Relaxed structures: amorphous SiO2/HfO2 with an oxide layer of 50% Ge and 50% Sn

Each slab has the added oxide between SiO2 below and HfO2 above. Learned potentials melted, quenched and relaxed it. DFT then relaxed only its middle, for up to 12 steps.

A slab (Ge4Hf24O112Si24Sn4), relaxed in r2SCAN:
168
Lattice="10.5 0 0 0 10.5 0 0 0 29" pbc="T T F"
O 6.931 1.698 5.062
O 6.355 4.455 5.292
O 7.755 9.486 5.287
O 8.863 3.273 5.412
O 6.727 7.056 5.562
O 9.401 7.14 5.649
Si 7.271 3.165 5.707
Si 6.895 0.259 5.864
O 0.881 2.665 5.899
Si 8.002 7.991 5.948
O 5.298 10.439 5.866
O 4.234 6.1 5.977
Si 5.842 5.8 6.107
O 1.516 6.285 6.115
O 3.029 1.208 6.484
Si 10.006 3.238 6.549
O 3.01 3.944 6.507
Si 2.876 5.554 6.7
Si 10.464 6.344 6.656
Si 2.219 2.569 6.818
O 10.113 4.796 6.995
Si 4.367 0.51 7.07
O 7.133 3.147 7.319
O 7.339 0.576 7.423
O 8.03 8.326 7.533
O 6.109 5.636 7.695
O 9.803 2.257 7.867
O 5.075 1.674 7.972
O 4.183 9.731 8.032
O 10.271 7.116 8.079
Si 6.678 1.872 8.19
O 2.779 5.827 8.3
O 1.797 2.549 8.398
Si 8.895 7.682 8.738
Si 0.309 2.429 9.095
Si 6.332 6.155 9.185
O 5.338 7.443 9.169
O 7.866 6.671 9.443
Si 4.737 8.937 9.366
O 6.968 2.298 9.702
O 9.499 8.915 9.721
O 10.39 3.812 9.847
O 0.087 1.048 9.934
Si 2.679 5.571 9.905
O 6.017 9.728 9.976
O 6.216 4.859 10.174
O 2.57 4.049 10.387
O 1.608 6.757 10.396
O 3.503 8.814 10.445
Si 9.713 10.31 10.567
Si 6.86 3.489 10.818
O 3.848 6.235 10.895
O 8.219 0.279 10.972
Si 9.786 4.475 11.236
Si 2.851 7.514 11.184
Si 6.931 9.854 11.314
O 8.339 3.763 11.41
O 9.48 6.11 11.358
O 7.572 8.383 11.789
O 3.625 1.724 11.921
O 5.973 2.88 12.023
O 0.011 10.143 11.993
Sn 2.222 3.161 12.111
O 5.954 0.189 12.32
O 0.418 4.072 12.315
Si 8.535 7.107 12.283
Si 5.115 1.605 12.573
O 2.46 7.771 12.722
O 7.486 6.065 12.957
Si 0.226 0.387 13.425
O 1.204 1.702 13.438
O 9.562 7.735 13.4
O 2.812 3.88 13.833
Sn 0.944 7.758 13.916
O 4.988 1.621 14.204
O 1.087 9.75 14.248
O 9.398 0.63 14.311
Si 7.253 5.749 14.512
O 6.113 4.623 14.781
Hf 2.139 2.676 15.156
O 8.584 5.176 15.232
O 6.787 7.136 15.202
O 0.767 6.223 15.312
O 2.791 0.756 15.729
O 3.608 6.041 15.67
O 2.087 8.184 15.682
Hf 4.96 0.566 15.857
O 6.833 10.329 15.9
O 0.541 3.351 16.003
O 4.606 9.154 15.97
Hf 8.847 0.04 16.146
Ge 1.822 9.857 16.18
Sn 5.032 4.925 16.341
O 3.686 3.301 16.465
Hf 10.02 5.004 16.48
Ge 2.19 6.558 16.466
Hf 6.303 8.344 16.629
O 0.213 10.081 16.729
O 8.342 8.751 17.2
O 8.76 1.27 17.629
O 1.412 5.372 17.648
O 5.687 6.52 17.645
O 5.069 1.182 17.86
O 2.544 9.842 17.933
O 5.646 4.018 18.044
O 9.255 6.359 17.995
O 2.669 7.33 18.076
O 9.555 3.771 18.212
O 1.952 2.175 18.357
Sn 4.003 2.885 18.431
O 5.409 9 18.537
Ge 0.576 3.175 18.839
Ge 3.72 8.579 18.828
Hf 9.048 8.271 19.025
O 3.646 4.666 19.448
Hf 8.817 0.886 19.532
Hf 5.687 5.602 19.486
O 10.466 9.868 19.505
Hf 1.79 0.328 19.587
Hf 2.054 5.987 19.582
O 7.648 9.787 19.578
Hf 5.627 0.298 19.661
Hf 9.057 5.325 19.712
O 7.288 4.57 19.923
O 0.183 1.87 20.038
O 0.65 4.489 20.005
O 0.2 7.105 20.045
O 7.631 7.106 19.978
O 7.104 1.747 20.086
O 3.957 1.801 20.096
O 3.887 7.164 20.084
O 3.57 9.814 20.114
O 2.05 0.683 21.73
O 5.553 0.684 21.729
O 9.048 0.678 21.727
O 2.044 5.932 21.727
O 5.551 5.934 21.725
O 9.053 5.927 21.725
O 2.051 3.209 21.918
O 5.55 3.21 21.916
O 9.05 3.204 21.921
O 2.05 8.459 21.919
O 5.55 8.46 21.916
O 9.052 8.455 21.918
Hf 0.3 2.09 22.21
Hf 3.8 2.093 22.21
Hf 7.299 2.09 22.212
Hf 0.3 7.338 22.211
Hf 3.799 7.344 22.208
Hf 7.299 7.342 22.206
Hf 2.05 4.676 23.309
Hf 5.55 4.677 23.306
Hf 9.05 4.675 23.31
Hf 2.05 9.925 23.311
Hf 5.551 9.927 23.31
Hf 9.05 9.924 23.31
O 0.298 0.715 23.682
O 3.8 0.718 23.681
O 7.301 0.717 23.686
O 0.301 3.525 23.736
O 3.801 3.527 23.736
O 7.297 3.528 23.736
O 0.297 5.966 23.686
O 3.798 5.968 23.677
O 7.299 5.969 23.677
O 0.301 8.775 23.738
O 3.801 8.776 23.737
O 7.299 8.776 23.733

A slab (Ge4Hf24O112Si24Sn4), relaxed in r2SCAN:
168
Lattice="10.5 0 0 0 10.5 0 0 0 30" pbc="T T F"
O 0.493 5.216 5.485
O 2.573 7.153 5.673
O 10.473 7.84 5.928
O 10.097 2.412 6.089
Si 1.056 6.641 6.111
O 5.292 7.533 6.193
O 3.752 9.564 6.225
O 7.954 8.522 6.338
Si 0.107 3.94 6.477
Si 3.743 7.962 6.525
O 7.368 5.939 6.553
O 5.491 1.182 6.691
Si 6.806 7.455 6.808
O 10.063 10.273 6.815
Si 9.496 8.738 6.88
O 2.925 1.389 6.964
Si 4.159 0.345 7.117
O 8.011 1.134 7.225
Si 9.605 1.288 7.197
O 1.523 3.655 7.181
O 6.892 3.44 7.345
O 9.396 4.462 7.415
Si 6.64 1.864 7.622
Si 7.82 4.749 7.578
O 1.114 6.364 7.703
Si 2.595 2.684 7.855
O 3.295 7.754 8.089
O 3.906 3.559 8.174
O 6.683 7.696 8.42
O 9.544 8.254 8.441
O 5.128 5.672 8.642
O 10.08 1.79 8.691
O 4.412 10.347 8.653
Si 2.109 6.927 8.835
O 7.615 5.301 9.097
O 6.284 1.548 9.188
O 2.072 2.208 9.291
Si 4.027 4.717 9.295
Si 6.416 6.373 9.305
O 2.709 5.626 9.568
Si 5.247 0.514 9.878
Si 0.675 1.812 9.943
O 1.171 7.772 9.871
Si 10.035 7.975 9.945
O 1.121 0.39 10.651
O 4.387 4.129 10.743
O 9.308 6.703 10.667
O 6.034 6.727 10.785
O 5.856 9.805 10.793
O 4.342 1.39 10.905
O 9.639 9.209 10.935
O 0.303 2.967 11.023
O 3.391 9.318 11.538
Si 2.05 10.216 11.819
Si 4.955 9.384 12.098
Si 3.885 4.287 12.28
O 2.246 4.403 12.345
Si 9.12 6.354 12.264
Si 0.678 3.837 12.374
Si 5.993 6.547 12.371
Si 4.1 1.424 12.52
O 10.111 5.084 12.526
Si 9.98 9.195 12.534
O 7.54 6.113 12.727
O 1.1 9.275 12.716
O 2.54 0.975 12.759
O 5.442 8.024 12.813
O 4.835 5.497 12.854
O 4.997 0.187 13.114
O 4.324 2.916 13.06
O 9.547 7.721 13.057
O 9.447 0.027 13.317
O 0.501 2.846 13.627
Sn 10.483 1.253 14.607
O 7.008 8.887 14.76
O 8.705 1.813 15.344
Sn 7.78 0.01 15.624
O 9.684 7.314 15.791
O 9.906 10.073 15.861
O 6.216 1.184 16.02
O 9.323 4.542 15.951
O 4.415 6.922 15.966
O 1.828 8.796 16.153
O 0.742 2.046 16.35
Sn 6.069 8.002 16.304
Ge 0.1 8.594 16.5
O 3.575 1.817 16.68
Ge 2.954 7.513 16.71
O 4.597 9.403 16.687
Ge 9.058 6.025 16.784
O 1.862 6.131 16.809
Ge 4.808 0.629 16.886
Sn 9.478 2.911 17.035
O 7.315 6.386 17.049
O 7.422 9.324 17.247
Hf 2.123 2.1 18.052
O 8.62 1.521 18.183
O 0.025 8.505 18.271
O 2.932 3.985 18.383
O 9.903 6.059 18.364
O 3.089 0.243 18.538
O 0.396 3.644 18.464
O 8.148 4.05 18.506
O 2.799 7.801 18.517
O 5.612 0.72 18.616
Hf 1.581 5.428 18.62
O 5.519 7.513 18.637
O 0.676 0.734 18.833
O 5.704 4.065 18.899
Hf 6.888 5.834 19.136
Hf 6.767 9.331 19.123
Hf 1.641 9.484 19.148
Hf 6.95 2.394 19.153
O 7.897 7.747 19.466
O 3.039 2.248 20.099
Hf 4.125 4.01 20.15
O 3.036 5.786 20.121
Hf 9.667 7.39 20.134
O 7.916 10.446 20.116
Hf 9.658 0.863 20.201
Hf 9.559 4.083 20.199
Hf 4.14 7.536 20.206
Hf 4.168 0.581 20.272
O 8.27 2.516 20.6
O 8.326 5.675 20.557
O 0.446 5.792 20.574
O 0.142 9.296 20.649
O 5.526 2.248 20.705
O 5.519 5.923 20.69
O 2.946 9.291 20.65
O 5.437 9.308 20.665
O 0.275 2.464 20.786
O 9.627 0.592 22.346
O 9.629 4.093 22.343
O 9.626 7.592 22.343
O 4.377 0.595 22.351
O 4.377 4.098 22.353
O 4.376 7.595 22.353
O 6.907 0.591 22.537
O 1.658 4.09 22.547
O 6.907 4.091 22.538
O 1.657 7.593 22.548
O 6.903 7.589 22.545
O 1.657 0.591 22.55
Hf 0.544 2.341 22.832
Hf 5.792 2.34 22.828
Hf 0.544 5.841 22.828
Hf 5.79 5.839 22.836
Hf 0.543 9.34 22.831
Hf 5.792 9.341 22.83
Hf 3.131 0.591 23.938
Hf 8.378 0.589 23.929
Hf 3.129 4.091 23.939
Hf 8.38 4.088 23.927
Hf 3.129 7.591 23.94
Hf 8.381 7.587 23.929
O 4.427 2.344 24.305
O 9.675 2.344 24.303
O 4.426 5.842 24.314
O 9.676 5.838 24.3
O 4.428 9.344 24.309
O 9.676 9.337 24.303
O 1.984 2.341 24.364
O 7.234 2.339 24.352
O 1.984 5.842 24.359
O 7.234 5.837 24.357
O 1.985 9.342 24.363
O 7.235 9.342 24.352

A slab (Ge4Hf24O112Si24Sn4), relaxed in r2SCAN:
168
Lattice="10.5 0 0 0 10.5 0 0 0 29" pbc="T T F"
O 1.396 0.926 5.142
O 4.021 1.155 5.184
O 2.792 8.955 5.189
O 6.609 2.054 5.337
O 0.823 3.657 5.447
Si 2.76 0.124 5.602
O 9.337 1.757 5.589
O 4.261 6.503 5.639
O 4.731 3.863 5.712
Si 0.438 2.083 5.832
Si 5.057 2.26 5.87
O 1.676 6.366 6.036
Si 2.963 7.455 6.019
O 9.622 5.495 6.248
Si 7.914 2.068 6.342
Si 0.707 5.04 6.386
Si 5.08 5.308 6.437
O 6.716 5.609 6.45
O 8.079 3.522 7.046
Si 8.201 5.135 7.019
O 2.84 0.066 7.221
O 0.707 1.94 7.414
O 7.493 1.018 7.533
O 5.08 1.998 7.483
O 3.342 8.028 7.497
O 5.368 9.921 7.796
O 1.086 4.467 7.898
O 4.499 5.243 7.966
Si 3.788 9.513 7.99
Si 6.01 0.874 8.212
O 8.447 5.785 8.476
Si 0.792 3.009 8.617
O 8.91 8.571 9.108
O 9.859 3.019 9.411
Si 8.621 7.023 9.549
O 2.006 2.49 9.58
Si 4.446 5.591 9.601
O 3.501 9.625 9.563
O 8.89 0.618 9.849
O 6.123 0.682 9.764
O 4.343 7.177 9.956
O 3.053 4.967 10.177
Si 9.416 9.652 10.229
O 0.551 9.723 10.28
Si 8.943 2.132 10.43
O 7.273 7.089 10.446
O 5.742 5.06 10.491
O 9.895 6.724 10.51
O 4.512 2.311 10.704
O 7.394 2.667 10.667
Si 3.944 8.543 10.698
Si 6.044 1.762 10.936
Si 2.903 2.169 10.888
O 0.579 4.692 11.43
Si 6.845 5.876 11.438
Si 1.574 9.812 11.508
O 2.383 0.754 11.57
Si 2.204 4.747 11.555
O 2.567 8.537 11.589
O 5.138 9.126 11.571
O 8.925 9.236 11.739
O 9.732 2.056 11.827
Si 9.895 5.759 11.82
O 8.32 5.213 11.86
O 2.591 3.243 12.063
O 6.162 0.987 12.325
O 2.671 5.867 12.599
O 6.085 6.393 12.782
Si 5.452 10.088 12.852
O 0.808 9.854 12.973
O 10.399 6.472 13.195
Ge 9.576 9.502 13.342
O 4.083 -0.001 13.575
Ge 9.666 2.117 13.567
O 6.531 9.281 13.715
O 8.925 0.546 14.039
Hf 2.389 0.971 14.117
O 0.786 2.148 14.07
O 8.618 3.352 14.132
Sn 1.668 6.369 14.187
Ge 5.724 6.032 14.453
O 6.019 4.317 14.602
O 9.012 8.648 14.713
O 4.005 5.846 14.916
O 6.461 1.138 15.164
O 3.558 2.232 15.195
O 1.677 4.702 15.341
Sn 7.189 2.99 15.425
Hf 7.421 9.813 15.372
O 1.802 7.661 15.543
O 2.041 10.338 15.547
O 6.438 7.002 15.717
Sn 3.806 4.164 16.048
O 5.314 9.517 16.085
Sn 4.785 0.945 16.413
O 5.323 3.006 16.71
O 10.131 3.459 16.764
Si 0.939 4.334 16.766
Hf 2.348 8.951 16.965
O 7.76 2.352 17.135
O 2.248 3.405 17.308
Hf 5.859 8.008 17.361
O 7.447 9.349 17.479
O 3.389 0.17 17.68
O 4.25 5.052 17.843
O 0.801 5.564 17.763
O 3.948 7.883 17.916
O 0.81 9.204 18.066
O 7.601 4.525 18.204
O 5.78 0.986 18.257
O 9.411 0.917 18.417
Hf 9.204 2.935 18.486
Hf 6.09 3.153 18.638
Ge 2.379 3.033 19.068
O 6.107 6.986 19.122
O 0.925 2.111 19.229
Hf 7.639 0.147 19.261
O 3.955 2.339 19.325
Hf 0.451 0.031 19.473
Hf 4.074 6.182 19.462
O 9.304 6.998 19.492
Hf 4.189 0.292 19.599
O 7.543 2.166 19.62
Hf 7.731 5.861 19.675
Hf 0.568 6.13 19.667
O 2.316 7.037 19.787
O 9.499 4.415 20.017
O 2.337 4.504 20.003
O 5.788 4.545 20.108
O 5.856 9.739 20.071
O 2.408 10.016 20.106
O 9.257 9.697 20.16
O 0.607 0.465 21.74
O 4.117 0.465 21.742
O 7.606 0.466 21.743
O 0.611 5.716 21.74
O 4.115 5.714 21.741
O 7.609 5.716 21.741
O 0.611 3.185 21.929
O 4.113 3.184 21.931
O 7.615 3.186 21.933
O 0.607 8.437 21.943
O 4.11 8.436 21.94
O 7.605 8.435 21.942
Hf 2.362 4.299 22.218
Hf 5.863 4.302 22.218
Hf 9.362 4.3 22.219
Hf 2.358 9.547 22.224
Hf 9.355 9.549 22.226
Hf 5.858 9.552 22.229
Hf 0.609 1.713 23.323
Hf 4.111 1.713 23.325
Hf 7.611 1.714 23.327
Hf 0.607 6.959 23.329
Hf 4.109 6.96 23.329
Hf 7.605 6.96 23.33
O 2.359 0.413 23.696
O 5.859 0.417 23.706
O 9.356 0.414 23.699
O 2.36 2.855 23.743
O 5.861 2.86 23.744
O 9.363 2.858 23.749
O 2.358 5.66 23.696
O 5.86 5.662 23.7
O 9.359 5.662 23.698
O 2.358 8.103 23.752
O 5.856 8.107 23.758
O 9.355 8.104 23.754

A slab (Ge4Hf24O112Si24Sn4), relaxed in r2SCAN:
168
Lattice="10.5 0 0 0 10.5 0 0 0 29" pbc="T T F"
O 1.267 0.123 5.106
O 0.49 7.967 5.21
O 6.557 0.323 5.3
O 2.345 2.781 5.277
O 9.202 10.196 5.346
O 3.813 0.568 5.418
O 9.549 5.747 5.598
Si 2.338 1.19 5.735
O 5.148 8.707 5.706
Si 0.176 9.542 5.678
O 1.743 5.409 5.763
O 7.135 4.186 5.924
O 4.388 4.452 5.991
Si 0.481 6.482 5.996
O 7.004 6.656 6.019
Si 5.132 10.328 5.963
Si 2.765 4.144 6.133
Si 7.849 10.387 6.231
Si 8.097 5.47 6.299
Si 6.256 7.944 6.638
Si 5.749 4.013 6.814
O 7.51 8.94 6.902
O 1.971 1.234 7.319
O 0.181 9.492 7.292
O 5.652 2.505 7.368
O 7.8 0.941 7.492
O 5.297 0.058 7.588
O 0.517 6.892 7.57
O 2.685 3.723 7.703
O 8.501 5.274 7.874
O 5.387 7.601 7.968
Si 6.307 1.23 8.14
O 5.978 4.854 8.205
Si 2.272 2.344 8.448
Si 0.326 8.301 8.36
Si 7.355 5.173 9.016
O 1.638 8.651 9.246
O 3.383 1.681 9.438
O 9.569 8.131 9.363
O 1.136 2.909 9.497
Si 5.622 7.364 9.528
O 6.404 1.272 9.746
O 7.039 6.582 9.736
O 4.387 6.545 10.143
O 7.761 4.107 10.152
O 5.859 8.769 10.298
O 2.49 4.899 10.813
Si 1.771 8.892 10.847
Si 1.533 3.587 10.947
Si 3.179 1.245 11
Si 9.585 7.988 10.985
O 2.576 10.255 11.115
Si 3.291 6.225 11.29
Si 6.186 1.237 11.358
O 9.85 6.457 11.415
O 2.407 7.562 11.482
O 0.281 8.977 11.496
O 8.23 8.505 11.624
O 4.614 1.341 11.714
O 2.256 2.355 11.735
Si 7.332 4.035 11.726
Si 6.663 8.814 11.712
O 0.254 4.035 11.782
O 6.97 2.483 12.026
O 6.096 5.026 11.971
O 6.627 10.38 12.131
Si 9.935 5.235 12.486
O 6.007 7.676 12.646
O 8.481 4.558 12.726
O 3.949 6.031 12.759
Si 5.543 6.151 13.02
O 0 5.77 13.89
O 3.506 10.22 13.998
Sn 9.692 0.562 14.233
O 4.545 2.761 14.37
O 6.028 5.782 14.494
Ge 4.38 1.052 14.648
O 0.076 2.347 14.687
O 6.07 0.862 15.133
O 0.705 10.068 15.194
O 6.74 8.272 15.38
Hf 2.451 9.582 15.633
O 2.073 7.521 15.673
Hf 0.489 6.067 15.791
Sn 5.698 3.323 15.903
O 1.647 4.425 15.97
Hf 7.161 6.405 16.039
O 3.508 7.668 16.009
Ge 0.489 3.133 16.124
O 8.633 0.597 16.202
O 3.48 0.863 16.246
O 9.15 7.121 16.196
Sn 6.956 9.963 16.207
O 7.26 4.351 16.3
O 9.796 4.4 16.694
O 4.362 4.461 16.725
O 0.492 2.06 17.57
O 5.753 2.094 17.617
O 5.881 6.744 17.626
O 5.351 9.662 17.708
O 0.548 6.596 17.802
O 2.731 9.508 17.864
O 7.926 9.441 17.993
O 10.482 9.523 17.972
Hf 4.064 7.821 18.147
Hf 9.33 0.733 18.175
Sn 4.094 0.85 18.189
O 8.279 5.923 18.225
Hf 9.403 7.802 18.25
O 8.413 2.65 18.264
O 3.098 2.672 18.295
O 3.172 6.002 18.333
Ge 3.867 4.325 18.375
Ge 9.091 4.304 18.363
O 0.127 4.293 19.327
Hf 6.693 2.52 19.437
O 5.398 4.326 19.353
Hf 1.399 2.512 19.463
Hf 1.448 6.125 19.507
Hf 6.63 6.126 19.473
Hf 1.34 9.545 19.495
Hf 6.555 9.539 19.543
O 0.193 0.855 19.749
O 5.424 0.816 19.763
O 5.364 7.865 19.764
O 2.704 0.741 19.858
O 7.951 0.744 19.855
O 0.162 7.803 19.89
O 7.939 7.811 19.914
O 2.708 7.888 19.875
O 2.617 4.316 19.978
O 7.875 4.314 19.969
O 1.545 2.562 21.605
O 6.791 2.568 21.611
O 1.537 6.066 21.609
O 6.789 6.062 21.596
O 1.538 9.556 21.611
O 6.792 9.557 21.604
O 4.069 2.56 21.804
O 9.318 2.564 21.799
O 4.063 6.062 21.797
O 9.316 6.064 21.808
O 4.066 9.56 21.799
O 9.317 9.565 21.812
Hf 2.954 0.81 22.09
Hf 8.205 0.814 22.095
Hf 2.953 4.311 22.088
Hf 8.202 4.314 22.089
Hf 2.948 7.811 22.093
Hf 8.204 7.813 22.089
Hf 0.289 2.564 23.188
Hf 5.537 2.561 23.193
Hf 0.287 6.063 23.196
Hf 5.539 6.061 23.181
Hf 0.289 9.562 23.198
Hf 5.537 9.559 23.186
O 1.582 0.813 23.561
O 4.391 0.809 23.617
O 6.831 0.811 23.562
O 9.642 0.82 23.622
O 1.582 4.315 23.561
O 4.391 4.313 23.614
O 6.831 4.318 23.561
O 9.64 4.312 23.618
O 1.581 7.814 23.571
O 4.39 7.811 23.613
O 6.83 7.808 23.557
O 9.639 7.814 23.623

A slab (Ge4Hf24O112Si24Sn4), relaxed in r2SCAN:
168
Lattice="10.5 0 0 0 10.5 0 0 0 30" pbc="T T F"
O 7.506 3.908 5.467
O 10.264 2.8 5.744
O 5.923 6.235 5.656
Si 6.281 4.722 6.228
Si 8.931 3.667 6.253
O 4.933 3.802 6.3
O 3.517 6.931 6.285
O 5.306 8.948 6.298
O 1.143 0.468 6.374
O 2.437 2.69 6.381
Si 5.055 7.336 6.522
O 4.754 1.205 6.592
O 9.44 5.187 6.563
Si 0.943 2.064 6.66
O 1.452 8.335 6.78
Si 3.985 2.627 6.929
O 1.377 5.684 7.105
Si 2.263 7.018 7.288
Si 4.836 10.209 7.257
Si 1.723 9.815 7.359
O 8.547 2.899 7.636
O 6.855 5.044 7.717
O 3.308 9.922 7.684
Si 10.419 5.594 7.784
O 9.135 9.525 7.901
O 5.298 7.05 8.109
O 0.447 2.175 8.229
O 3.798 2.827 8.533
O 10.167 6.987 8.56
O 5.816 10.239 8.563
Si 6.586 6.3 8.701
Si 9.658 3 8.814
O 7.691 7.498 8.767
Si 9.133 8.255 8.767
O 1.031 9.946 8.781
O 2.628 7.058 8.869
O 10.247 4.505 8.966
Si 5.041 10.097 10.027
Si 4.071 2.521 10.063
O 6.141 5.879 10.23
O 4.264 8.674 10.24
Si 0.812 9.434 10.241
O 4.038 0.889 10.262
O 9.347 2.491 10.321
Si 3.085 7.569 10.291
O 9.827 8.756 10.414
O 5.508 3.003 10.607
O 3.039 3.486 10.874
O 1.796 8.317 10.952
O 1.153 0.251 11.124
O 3.411 6.192 11.091
O 6.119 10.095 11.228
O 1.11 5.135 11.523
Si 2.699 4.855 11.656
Si 8.95 2.958 11.807
Si 6.185 6.181 11.843
O 7.363 7.356 11.885
O 9.122 4.585 11.961
O 7.489 2.396 12.079
Si 6.083 3.131 12.106
Ge 6.976 9.032 12.271
O 8.467 9.969 12.449
Si 1.876 0.501 12.533
O 6.345 4.681 12.485
Si 10.397 5.381 12.532
O 1.736 2.08 12.746
O 5.085 6.787 12.886
Sn 9.935 8.786 12.883
O 3.416 0.171 12.99
O 10.109 6.876 13.009
O 9.702 2.406 13.135
O 5.213 2.354 13.221
O 3.049 4.689 13.267
O 0.951 9.977 13.468
O 6.515 9.002 13.932
O 0.416 4.722 13.994
Ge 4.301 1.207 14.132
Sn 1.928 3.211 14.291
Hf 4.038 6.482 14.585
Si 9.384 2.299 14.723
O 2.037 6.893 14.932
O 9.518 9.11 14.935
O 8.285 1.193 15.061
O 0.394 1.826 15.238
O 3.376 2.244 15.212
O 5.105 0.186 15.3
Hf 7.609 9.886 15.308
O 8.939 3.659 15.463
Ge 0.959 5.695 15.472
O 4.462 8.117 15.563
Hf 0.648 10.304 15.639
O 2.544 9.951 15.706
O 1.804 4.221 16.026
O 4.471 5.205 15.968
Si 4.082 9.579 16.089
O 10.139 5.998 16.523
Ge 8.931 4.733 16.833
O 7.465 5.659 16.751
O 7.009 9.787 17.111
Hf 3.499 4.114 17.393
O 0.054 10.361 17.409
O 4.217 9.833 17.655
O 9.069 3.961 18.373
O 2.349 5.273 18.364
Sn 6.435 5.926 18.365
O 3.379 2.503 18.617
O 5.269 4.329 18.598
O 5.309 7.477 18.565
O 8.819 9.026 18.953
Sn 7.157 10.261 19.009
O 8.514 1.233 19.236
Hf 3.758 0.295 19.29
O 5.7 1.168 19.293
Hf 10.312 0.057 19.386
O 1.799 0.598 19.381
O 0.071 6.737 19.934
O 7.349 6.501 20.028
Hf 8.985 3.038 20.132
Hf 5.111 2.953 20.192
Hf 1.785 5.779 20.202
Hf 9.001 7.731 20.443
Hf 1.929 2.383 20.534
Hf 5.095 7.683 20.528
O 10.478 1.739 20.575
O 3.385 6.842 20.58
O 4 9.364 20.623
O 7.067 3.525 20.688
O 0.4 4.119 20.678
O 6.895 9.158 20.697
O 3.328 4.095 20.752
O 10.453 9.247 20.844
O 3.724 1.627 20.946
O 1.835 0.435 22.394
O 5.336 0.439 22.394
O 8.836 0.434 22.395
O 1.834 5.683 22.378
O 5.332 5.687 22.377
O 8.838 5.683 22.381
O 1.835 3.153 22.579
O 5.337 3.158 22.581
O 8.839 3.153 22.577
O 1.834 8.408 22.585
O 5.336 8.412 22.589
O 8.834 8.408 22.585
Hf 0.087 4.27 22.86
Hf 3.585 4.269 22.86
Hf 7.089 4.269 22.858
Hf 0.085 9.522 22.877
Hf 3.585 9.522 22.876
Hf 7.086 9.523 22.878
Hf 1.836 1.685 23.976
Hf 5.337 1.687 23.976
Hf 8.838 1.687 23.976
Hf 1.834 6.929 23.967
Hf 5.335 6.929 23.967
Hf 8.835 6.931 23.968
O 0.088 5.633 24.337
O 3.584 5.632 24.335
O 7.083 5.635 24.331
O 0.089 0.388 24.353
O 3.587 0.388 24.352
O 7.087 0.39 24.353
O 0.085 2.832 24.395
O 3.585 2.83 24.392
O 7.089 2.832 24.391
O 0.083 8.075 24.398
O 3.583 8.073 24.396
O 7.086 8.075 24.4
